Relaxed structures from a DFT study of As on C's site next to interstitial H in C (Fd-3m)

They can include metastable forms and reference structures, such as a clean host or a free molecule. Learned potentials proposed many of the starting structures, and made any amorphous part.

A periodic cell (AsC255H), relaxed in DD-r2SCAN (17.3% exact exchange):
257
Lattice="-7.0913 7.0913 7.0913 7.0913 -7.0913 7.0913 7.0913 7.0913 -7.0913" pbc="T T T"
C 6.2 6.202 -6.199
C 7.087 5.319 -5.317
C 5.316 7.091 -5.314
C 6.202 4.431 -4.431
C 4.432 6.205 -4.429
C 3.549 3.548 -3.544
C 7.087 3.545 -3.546
C 5.318 5.319 -3.546
C 3.55 7.097 -3.544
C 2.668 2.665 -2.657
C 9.731 2.659 -2.655
C 4.434 4.433 -2.66
C 7.972 4.433 -2.662
C 2.67 6.217 -2.659
C 6.204 6.205 -2.662
C 4.434 7.98 -2.661
C 2.659 9.75 -2.66
C 3.548 1.774 -1.772
C 7.085 1.771 -1.772
C 5.319 3.541 -1.778
C 8.856 3.547 -1.772
C 1.792 3.561 -1.763
C 3.551 5.324 -1.774
C 7.09 5.315 -1.779
C 1.775 7.098 -1.772
C 5.319 7.091 -1.777
C 3.545 8.865 -1.775
C 10.57 1.758 -1.724
C 2.663 0.89 -0.883
C 6.2 0.886 -0.886
C 4.433 2.659 -0.886
C 7.97 2.655 -0.884
C 2.67 4.44 -0.882
C 6.204 4.42 -0.898
C 0.891 6.217 -0.88
C 4.435 6.203 -0.893
C 2.657 7.981 -0.89
C 9.707 0.883 -0.846
C 0.925 2.68 -0.846
C -0.003 0.002 0.009
C 3.545 0.003 0
C 7.083 0 0.004
C 10.621 -0.009 0.021
C 1.789 1.78 0.018
C 5.317 1.772 0
C 8.841 1.769 0.021
C 3.55 3.546 0.003
C 7.089 3.539 -0.005
C 0.008 3.561 0.021
C 1.776 5.324 0.004
C 5.321 5.298 -0.021
C -0.001 7.098 0.004
C 3.543 7.091 -0.006
C 1.76 8.867 -0.011
C 6.207 6.165 0.845
C 2.655 -0.881 0.884
C 6.201 -0.882 0.886
C 9.741 -0.89 0.899
C 0.888 0.89 0.892
C 4.431 0.888 0.888
C 7.964 0.887 0.899
C 11.516 0.884 0.896
C -0.886 2.665 0.896
C 2.668 2.659 0.897
C 6.202 2.656 0.886
C 9.746 2.656 0.892
C 0.889 4.44 0.899
C 4.434 4.427 0.883
C 7.98 4.42 0.879
C -0.888 6.217 0.899
C 2.659 6.207 0.888
C 0.881 7.981 0.886
C 4.432 7.974 0.869
C -0.889 9.75 0.888
C 2.636 9.75 0.865
C 0.88 11.526 0.884
C 5.333 7.043 1.707
C 3.515 8.872 1.744
C 3.54 -1.763 1.769
C 7.09 -1.766 1.772
C 10.636 -1.775 1.778
C 1.771 0.003 1.774
C 5.316 0.003 1.774
C 8.858 0.001 1.78
C 0 1.774 1.777
C 3.549 1.774 1.778
C 7.084 1.772 1.778
C 10.634 1.772 1.778
C -1.773 3.548 1.778
C 1.774 3.546 1.778
C 5.318 3.541 1.771
C 8.865 3.541 1.773
C -0.002 5.324 1.78
C 3.543 5.313 1.772
C 7.099 5.298 1.758
C -1.773 7.097 1.778
C 1.765 7.091 1.772
C -0.004 8.865 1.774
C -1.775 10.632 1.778
C 1.762 10.641 1.769
C 9.755 -2.656 2.663
C 2.636 -2.638 2.66
C 6.207 -2.641 2.66
C 0.879 -0.88 2.659
C 4.429 -0.88 2.658
C 7.979 -0.88 2.664
C -0.888 0.887 2.661
C 2.659 0.888 2.66
C 6.202 0.888 2.662
C 9.748 0.888 2.663
C -2.659 2.658 2.662
C 0.885 2.659 2.662
C 4.433 2.657 2.661
C 7.976 2.657 2.66
C -0.889 4.433 2.663
C 2.655 4.427 2.663
C 6.206 4.423 2.654
C -2.658 6.205 2.66
C 0.879 6.203 2.664
C 4.429 6.191 2.658
C -0.889 7.98 2.662
C 2.64 7.975 2.66
C -2.658 9.749 2.661
C 0.879 9.752 2.658
C 3.515 -3.516 3.538
C 1.761 -1.762 3.543
C 5.318 -1.761 3.547
C -0.003 0.002 3.544
C 3.545 0.003 3.545
C 7.091 0.005 3.548
C -1.773 1.772 3.546
C 1.772 1.772 3.546
C 5.318 1.773 3.547
C 8.863 1.773 3.547
C -3.542 3.541 3.545
C -0.007 3.541 3.548
C 3.542 3.541 3.547
C 7.091 3.542 3.545
C -1.775 5.319 3.547
C 5.314 5.302 3.543
C -3.543 7.091 3.545
C -0.006 7.091 3.548
C -1.774 8.864 3.547
C 1.76 8.864 3.547
C 7.138 -3.479 3.561
C 8.883 -1.751 3.55
C 1.75 5.298 3.55
C 3.478 7.043 3.561
C 4.432 -2.641 4.436
C 8.017 -2.617 4.436
C 2.657 -0.882 4.429
C 6.207 -0.877 4.436
C 0.886 0.886 4.429
C 4.434 0.888 4.43
C 7.977 0.89 4.433
C -0.89 2.657 4.431
C 2.657 2.656 4.431
C 6.203 2.658 4.432
C -2.66 4.431 4.431
C 0.873 4.42 4.433
C 4.425 4.423 4.435
C 7.98 4.427 4.429
C -4.428 6.202 4.429
C -0.891 6.205 4.433
C 2.616 6.165 4.436
C 6.197 6.174 4.425
C -2.659 7.979 4.432
C 0.876 7.974 4.436
C -0.889 9.748 4.43
C 6.34 -4.228 4.569
C 4.227 7.841 4.569
C 3.543 -1.766 5.319
C 7.1 -1.752 5.329
C 1.775 0 5.312
C 5.319 0.005 5.319
C -0.001 1.771 5.314
C 3.55 1.772 5.313
C 7.088 1.775 5.317
C -1.775 3.545 5.316
C 1.766 3.539 5.318
C 5.316 3.542 5.32
C 8.862 3.545 5.316
C -3.546 5.319 5.316
C -0.008 5.315 5.319
C 3.529 5.298 5.328
C 7.088 5.311 5.317
C -5.312 7.094 5.317
C -1.776 7.094 5.317
C 1.751 7.081 5.329
C 7.14 -5.274 5.369
C 5.333 -3.479 5.367
C 5.273 7.042 5.369
C 6.197 -6.198 6.236
C 4.429 -4.43 6.22
C 2.659 -2.66 6.203
C 6.207 -2.617 6.246
C 0.891 -0.892 6.193
C 4.435 -0.88 6.207
C -0.884 0.883 6.196
C 2.67 0.887 6.193
C 6.204 0.89 6.206
C -2.662 2.661 6.199
C 0.887 2.655 6.199
C 4.432 2.657 6.205
C 7.971 2.66 6.2
C -4.436 4.435 6.2
C -0.891 4.433 6.201
C 2.65 4.42 6.209
C 6.2 4.427 6.208
C -2.661 6.211 6.2
C 0.873 6.199 6.211
C 4.41 6.165 6.245
C 5.314 -5.315 7.108
C 3.543 -3.544 7.097
C 1.776 -1.777 7.086
C 5.321 -1.751 7.112
C 0.009 -0.01 7.071
C 3.551 0.001 7.087
C -1.773 1.772 7.08
C 1.792 1.769 7.07
C 5.318 1.774 7.092
C -3.551 3.55 7.082
C -0.001 3.547 7.085
C 3.545 3.541 7.094
C 7.087 3.545 7.091
C -5.323 5.322 7.088
C -1.777 5.33 7.081
C 1.766 5.315 7.096
C 5.31 5.301 7.109
C 0.925 0.883 7.936
C 4.434 -2.656 7.984
C 2.67 -0.89 7.97
C 4.434 0.888 7.977
C -0.884 2.659 7.96
C 2.664 2.657 7.975
C 0.883 4.431 7.979
C 4.431 4.422 7.988
C -2.66 4.454 7.957
C 1.792 -0.009 8.849
C 0.047 1.758 8.798
C -1.782 3.575 8.835
C 3.55 -1.775 8.865
C 3.549 1.772 8.862
C 1.777 3.547 8.863
C -0.751 0.75 9.548
C -2.763 2.762 9.649
C 0.925 -0.926 9.73
C 2.668 0.884 9.745
C 0.899 2.661 9.749
C 2.668 -2.669 9.751
C 1.789 -1.79 10.631
C 0.049 -0.05 10.593
C 1.788 1.776 10.634
As -1.707 1.706 10.704
H -0.887 0.886 11.524
C 0.916 0.894 11.517
C 0.881 -0.882 13.292

A periodic cell (AsC255H, charge +1, net moment 1 μB), relaxed in r2SCAN:
257
Lattice="-7.1195 7.1195 7.1195 7.1195 -7.1195 7.1195 7.1195 7.1195 -7.1195" pbc="T T T"
C 7.12 7.116 -7.115
C 6.228 6.225 -6.226
C 7.118 5.338 -5.339
C 5.339 7.117 -5.338
C 4.45 6.228 -4.45
C 6.226 8.01 -4.448
C 4.448 9.787 -4.448
C 5.34 5.337 -3.563
C 3.563 7.122 -3.562
C 7.114 7.123 -3.561
C 5.336 8.898 -3.56
C 3.56 10.676 -3.56
C 2.676 2.67 -2.669
C 9.789 2.679 -2.674
C 4.451 4.442 -2.678
C 8.005 4.452 -2.674
C 2.677 6.233 -2.677
C 6.228 6.228 -2.674
C 4.449 8.008 -2.674
C 1.796 3.563 -1.773
C 5.34 3.552 -1.787
C 8.896 3.564 -1.781
C 3.563 5.327 -1.795
C 7.117 5.337 -1.785
C 5.336 7.114 -1.787
C 3.554 8.895 -1.787
C 10.635 1.773 -1.741
C 2.673 0.891 -0.888
C 9.76 0.888 -0.864
C 0.924 2.671 -0.854
C 4.451 2.666 -0.893
C 8.007 2.669 -0.892
C 2.676 4.444 -0.892
C 6.229 4.438 -0.901
C 0.889 6.233 -0.889
C 4.447 6.203 -0.917
C 8.01 6.227 -0.897
C 2.657 7.997 -0.915
C 6.225 8.006 -0.892
C 4.443 9.786 -0.894
C 2.666 11.565 -0.889
C 3.56 0.004 -0.002
C 7.117 0.005 -0.001
C 10.673 -0.004 0.011
C 1.796 1.78 0.017
C 5.34 1.78 -0.003
C 8.885 1.78 0.011
C 12.458 1.78 0.01
C 0.005 3.563 0.018
C 3.562 3.553 -0.001
C 7.119 3.555 -0.005
C 1.774 5.327 -0.004
C 5.339 5.316 -0.021
C 8.898 5.34 0
C 3.55 7.071 -0.047
C 7.121 7.112 -0.013
C 1.731 8.889 -0.048
C 5.323 8.897 -0.002
C 3.557 10.666 -0.002
C 1.779 12.457 0.001
C 4.424 7.949 0.835
C 2.609 9.748 0.831
C 2.666 -0.881 0.888
C 6.232 -0.876 0.888
C 9.787 -0.89 0.895
C 0.89 0.891 0.895
C 4.449 0.894 0.889
C 8.003 0.894 0.895
C 11.567 0.888 0.895
C -0.891 2.67 0.898
C 2.677 2.666 0.898
C 6.229 2.668 0.887
C 9.786 2.669 0.894
C 0.887 4.444 0.898
C 4.449 4.438 0.884
C 8.011 4.443 0.886
C -0.899 6.233 0.899
C 2.656 6.203 0.878
C 6.229 6.194 0.857
C 0.864 7.997 0.878
C 0.889 11.565 0.888
C 3.335 8.653 1.557
C 5.337 7.062 1.728
C 3.555 -1.758 1.777
C 10.68 -1.781 1.781
C 7.147 -1.743 1.781
C 1.776 0.004 1.781
C 5.34 0.01 1.779
C 8.905 0.01 1.782
C -0.002 1.778 1.784
C 3.561 1.781 1.783
C 7.116 1.782 1.781
C 10.679 1.781 1.782
C -1.785 3.557 1.785
C 1.778 3.553 1.784
C 5.338 3.554 1.777
C 8.899 3.557 1.78
C -0.016 5.327 1.784
C 3.551 5.322 1.773
C 7.122 5.324 1.772
C -1.784 7.122 1.785
C 1.731 7.071 1.772
C -0.009 8.895 1.776
C -1.782 10.676 1.782
C 1.776 10.666 1.779
H 3.89 9.528 2.112
C 6.34 7.886 2.53
C 2.613 7.949 2.646
C 9.794 -2.668 2.669
C 2.649 -2.631 2.674
C 6.278 -2.599 2.674
C 0.881 -0.881 2.67
C 4.45 -0.871 2.672
C 8.026 -0.868 2.67
C 2.667 0.894 2.671
C 6.228 0.897 2.669
C 9.792 0.895 2.669
C 0.885 2.666 2.673
C 4.448 2.668 2.67
C 8.008 2.67 2.669
C -0.9 4.442 2.673
C 2.662 4.438 2.671
C 6.229 4.441 2.666
C 9.793 4.443 2.67
C -2.672 6.228 2.672
C 0.861 6.203 2.669
C 4.443 6.204 2.665
C 8.032 6.203 2.665
C -0.896 8.008 2.671
C -2.67 9.787 2.669
C 0.884 9.786 2.665
C -0.891 11.567 2.668
C 7.153 7.08 3.546
C 1.777 8.897 3.545
C 7.173 -3.507 3.575
C 3.542 -3.433 3.612
C 1.764 -1.76 3.558
C 8.917 -1.763 3.558
C 5.352 -1.738 3.574
C 3.557 0.01 3.562
C 7.123 0.013 3.559
C 1.775 1.78 3.561
C 5.336 1.783 3.557
C 8.899 1.782 3.557
C -0.009 3.552 3.562
C 3.555 3.554 3.56
C 7.117 3.557 3.557
C -1.785 5.337 3.561
C 1.757 5.316 3.561
C 5.335 5.325 3.557
C 8.909 5.326 3.558
C -3.559 7.117 3.561
C -0.008 7.114 3.558
C 3.506 7.062 3.559
C -1.782 8.898 3.558
C -3.557 10.676 3.556
C -0.002 10.677 3.557
C 4.448 0.897 4.45
C 8.006 0.895 4.444
C 6.222 2.669 4.444
C 9.787 2.669 4.446
C 8.009 4.446 4.447
C -4.448 6.225 4.45
C 6.224 6.215 4.446
C -2.67 8.01 4.448
C 0.886 8.006 4.447
C -0.891 9.786 4.445
C 4.452 -2.599 4.499
C 8.044 -2.638 4.456
C 2.666 -0.876 4.454
C 6.236 -0.866 4.458
C 0.885 0.891 4.45
C -0.896 2.666 4.45
C 2.665 2.668 4.451
C -2.673 4.447 4.451
C 0.877 4.438 4.451
C 4.444 4.441 4.451
C -0.896 6.228 4.45
C 2.636 6.194 4.451
C 6.373 -4.321 4.595
C 4.309 7.886 4.562
C 7.125 -1.764 5.347
C 1.777 0.005 5.339
C 5.337 0.013 5.345
C 8.895 -0.003 5.327
C -0.006 1.779 5.34
C 3.559 1.782 5.338
C 7.105 1.782 5.327
C -1.784 3.558 5.339
C 1.773 3.555 5.34
C 5.336 3.557 5.339
C 8.894 3.557 5.335
C -3.561 5.338 5.34
C -0.007 5.337 5.339
C 3.55 5.324 5.344
C 7.118 5.334 5.34
C -5.336 7.116 5.341
C -1.782 7.123 5.335
C 1.765 7.112 5.342
C -3.558 8.898 5.339
C -0.001 8.899 5.335
C 7.172 -5.324 5.393
C 5.353 -3.507 5.395
C 3.56 -1.743 5.369
C 5.324 7.08 5.374
C 6.229 -6.228 6.244
C 4.45 -4.446 6.246
C 2.67 -2.663 6.234
C 4.448 -0.868 6.247
C 2.673 0.894 6.225
C 6.222 0.895 6.228
C 0.887 2.669 6.228
C 4.447 2.67 6.23
C 7.984 2.666 6.206
C 2.664 4.443 6.233
C 6.225 4.446 6.231
C -0.896 4.452 6.227
C -2.671 6.238 6.222
C 0.881 6.227 6.231
C 8.008 6.228 6.229
C -0.891 8.011 6.226
C 6.234 -2.638 6.266
C 4.443 6.203 6.254
C 3.556 -3.556 7.127
C 5.337 -1.763 7.139
C 3.56 0.01 7.127
C 7.106 -0.003 7.117
C 1.79 1.78 7.107
C 5.336 1.782 7.121
C -0.003 3.564 7.118
C 3.558 3.557 7.121
C 7.113 3.557 7.116
C 1.779 5.34 7.12
C 5.336 5.327 7.131
C -1.783 5.359 7.105
C 4.447 -2.668 8.016
C 2.673 -0.89 8.009
C 0.914 0.888 7.981
C 4.447 0.895 8.014
C -0.895 2.679 8.011
C 2.672 2.669 8.008
C 6.225 2.669 8.009
C 4.449 4.443 8.015
C -2.667 4.488 7.991
C 0.893 4.456 8.011
C 3.559 -1.781 8.902
C 1.789 -0.004 8.895
C 0.038 1.773 8.857
C 3.561 1.781 8.901
C 1.785 3.563 8.897
C -1.729 3.686 8.884
C 2.674 0.888 9.788
C 0.905 2.673 9.791
C -2.607 3.059 9.854
As -1.768 1.791 10.692
C 1.789 1.78 10.679
C 0.902 0.891 11.57

A periodic cell (AsC255H), relaxed in r2SCAN:
257
Lattice="-7.1195 7.1195 7.1195 7.1195 -7.1195 7.1195 7.1195 7.1195 -7.1195" pbc="T T T"
C 6.225 6.227 -6.224
C 7.115 5.341 -5.338
C 5.337 7.119 -5.335
C 6.227 4.449 -4.449
C 4.449 6.23 -4.447
C 3.563 3.562 -3.558
C 7.115 3.559 -3.56
C 5.339 5.34 -3.56
C 3.564 7.125 -3.558
C 2.678 2.676 -2.667
C 9.77 2.669 -2.666
C 4.452 4.451 -2.671
C 8.004 4.451 -2.673
C 2.68 6.242 -2.669
C 6.229 6.229 -2.673
C 4.451 8.012 -2.671
C 2.669 9.789 -2.671
C 3.562 1.782 -1.779
C 7.114 1.778 -1.779
C 1.799 3.575 -1.77
C 5.34 3.555 -1.785
C 8.891 3.561 -1.779
C 3.566 5.345 -1.78
C 7.118 5.336 -1.786
C 1.783 7.127 -1.779
C 5.341 7.119 -1.784
C 3.559 8.901 -1.782
C 10.612 1.764 -1.732
C 2.674 0.894 -0.886
C 6.225 0.89 -0.889
C 4.451 2.669 -0.89
C 8.001 2.666 -0.887
C 6.228 4.438 -0.902
C 2.68 4.458 -0.886
C 0.894 6.242 -0.884
C 4.453 6.228 -0.896
C 2.668 8.013 -0.894
C 9.746 0.886 -0.849
C 0.929 2.691 -0.849
C -0.004 0.002 0.009
C 3.559 0.004 0
C 7.111 0 0.004
C 10.663 -0.009 0.021
C 1.796 1.787 0.018
C 5.338 1.779 0
C 8.877 1.776 0.021
C 0.008 3.575 0.021
C 3.564 3.56 0.003
C 7.117 3.553 -0.005
C 1.783 5.345 0.005
C 5.343 5.319 -0.021
C -0.001 7.127 0.004
C 3.558 7.12 -0.006
C 1.767 8.902 -0.011
C 6.232 6.189 0.848
C 2.666 -0.884 0.887
C 6.225 -0.885 0.889
C 9.78 -0.894 0.902
C 0.892 0.893 0.896
C 4.449 0.891 0.891
C 7.996 0.89 0.902
C 11.562 0.888 0.9
C -0.889 2.676 0.9
C 2.679 2.67 0.901
C 6.227 2.666 0.89
C 9.785 2.667 0.896
C 4.451 4.444 0.887
C 8.012 4.438 0.882
C 0.893 4.458 0.902
C -0.891 6.242 0.902
C 2.67 6.232 0.892
C 0.884 8.013 0.889
C 4.449 8.006 0.872
C -0.892 9.789 0.891
C 2.647 9.789 0.868
C 0.883 11.572 0.887
C 5.355 7.072 1.714
C 3.554 -1.77 1.776
C 7.118 -1.773 1.779
C 10.678 -1.782 1.786
C 1.778 0.004 1.781
C 5.337 0.003 1.781
C 8.893 0.001 1.787
C 0 1.782 1.784
C 3.563 1.781 1.785
C 7.113 1.778 1.785
C 10.676 1.779 1.785
C -1.78 3.562 1.785
C 1.781 3.56 1.786
C 5.339 3.555 1.778
C 8.901 3.555 1.78
C -0.002 5.345 1.787
C 3.558 5.335 1.779
C 7.128 5.319 1.765
C -1.78 7.125 1.785
C 1.772 7.12 1.78
C -0.004 8.901 1.781
C 3.529 8.908 1.751
C -1.782 10.674 1.785
C 1.769 10.684 1.776
C 6.231 -2.651 2.671
C 9.794 -2.666 2.673
C 2.647 -2.648 2.671
C 0.883 -0.884 2.67
C 4.447 -0.883 2.669
C 8.01 -0.883 2.674
C -0.892 0.891 2.671
C 2.669 0.891 2.671
C 6.226 0.892 2.673
C 9.787 0.891 2.674
C -2.669 2.668 2.672
C 0.888 2.669 2.673
C 4.45 2.668 2.672
C 8.008 2.668 2.671
C 2.665 4.444 2.673
C 6.231 4.44 2.664
C -0.892 4.451 2.674
C -2.669 6.23 2.671
C 0.882 6.228 2.674
C 4.447 6.215 2.669
C -0.893 8.012 2.673
C 2.65 8.006 2.671
C -2.669 9.788 2.672
C 0.882 9.791 2.669
C 3.529 -3.53 3.552
C 7.166 -3.493 3.576
C 1.767 -1.769 3.557
C 5.339 -1.768 3.561
C 8.919 -1.758 3.564
C -0.003 0.002 3.558
C 3.559 0.003 3.559
C 7.119 0.005 3.562
C -1.78 1.779 3.56
C 1.779 1.779 3.56
C 5.339 1.78 3.561
C 8.898 1.781 3.561
C -3.556 3.555 3.559
C -0.007 3.555 3.562
C 3.556 3.555 3.561
C 7.119 3.556 3.559
C -1.782 5.34 3.561
C 1.757 5.319 3.564
C 5.335 5.323 3.557
C -3.557 7.119 3.559
C -0.006 7.119 3.562
C 3.492 7.072 3.577
C -1.781 8.899 3.561
C 1.767 8.899 3.561
C 2.667 -0.885 4.447
C 0.889 0.89 4.447
C 4.451 0.892 4.448
C -0.893 2.667 4.448
C 2.668 2.666 4.449
C 6.228 2.669 4.449
C -2.67 4.449 4.449
C 8.011 4.445 4.447
C -4.446 6.227 4.447
C 6.221 6.198 4.443
C -2.67 8.01 4.449
C -0.893 9.787 4.448
C 4.449 -2.651 4.453
C 8.049 -2.628 4.454
C 6.232 -0.88 4.454
C 8.009 0.893 4.451
C 0.876 4.438 4.45
C 4.442 4.44 4.452
C -0.895 6.229 4.451
C 2.626 6.189 4.454
C 0.879 8.006 4.454
C 6.366 -4.245 4.587
C 4.244 7.872 4.587
C 3.558 -1.773 5.34
C 1.783 0 5.333
C 5.341 0.005 5.341
C -0.001 1.778 5.335
C 3.564 1.778 5.334
C 7.116 1.782 5.338
C -1.782 3.56 5.337
C 1.773 3.553 5.339
C 5.337 3.556 5.341
C 8.897 3.559 5.337
C -3.56 5.341 5.337
C -0.008 5.336 5.34
C 3.543 5.319 5.349
C 7.116 5.332 5.338
C -5.333 7.122 5.338
C -1.783 7.122 5.338
C 7.168 -5.295 5.39
C 5.355 -3.493 5.388
C 7.129 -1.758 5.351
C 1.757 7.109 5.351
C 5.294 7.07 5.39
C 4.447 -4.448 6.245
C 2.67 -2.671 6.228
C 0.894 -0.896 6.218
C 4.453 -0.883 6.232
C -0.887 0.886 6.22
C 2.68 0.89 6.217
C 6.229 0.893 6.23
C -2.673 2.672 6.223
C 0.891 2.666 6.223
C 4.449 2.668 6.23
C 8.002 2.67 6.224
C 2.66 4.438 6.234
C 6.225 4.445 6.233
C -4.454 4.453 6.224
C -0.894 4.451 6.226
C -2.671 6.236 6.224
C 0.877 6.224 6.236
C 6.221 -6.222 6.262
C 6.232 -2.628 6.27
C 4.427 6.189 6.27
C 5.335 -5.336 7.136
C 3.557 -3.559 7.125
C 1.783 -1.784 7.114
C 5.343 -1.758 7.14
C 0.009 -0.01 7.098
C 3.566 0.001 7.115
C -1.781 1.779 7.108
C 1.799 1.776 7.098
C 5.339 1.781 7.12
C -3.565 3.564 7.11
C -0.001 3.561 7.113
C 3.559 3.555 7.123
C 7.115 3.559 7.119
C -5.344 5.343 7.116
C 1.773 5.336 7.124
C 5.331 5.322 7.137
C -1.784 5.351 7.109
C 4.451 -2.666 8.016
C 2.68 -0.894 8.001
C 0.929 0.886 7.968
C 4.452 0.891 8.009
C -0.888 2.669 7.991
C 2.674 2.667 8.006
C 0.886 4.449 8.011
C 4.448 4.44 8.02
C -2.671 4.472 7.988
C 0.047 1.764 8.833
C 3.564 -1.782 8.9
C 1.799 -0.009 8.884
C 3.563 1.779 8.898
C -1.789 3.59 8.87
C 1.784 3.561 8.899
C -0.754 0.753 9.585
C -2.775 2.774 9.686
C 2.679 -2.68 9.79
C 0.929 -0.93 9.769
C 2.678 0.888 9.784
C 0.903 2.672 9.788
C 0.049 -0.05 10.635
C 1.796 -1.797 10.673
As -1.715 1.714 10.745
C 1.795 1.783 10.676
H -0.89 0.889 11.57
C 0.921 0.897 11.562
C 0.884 -0.886 13.345
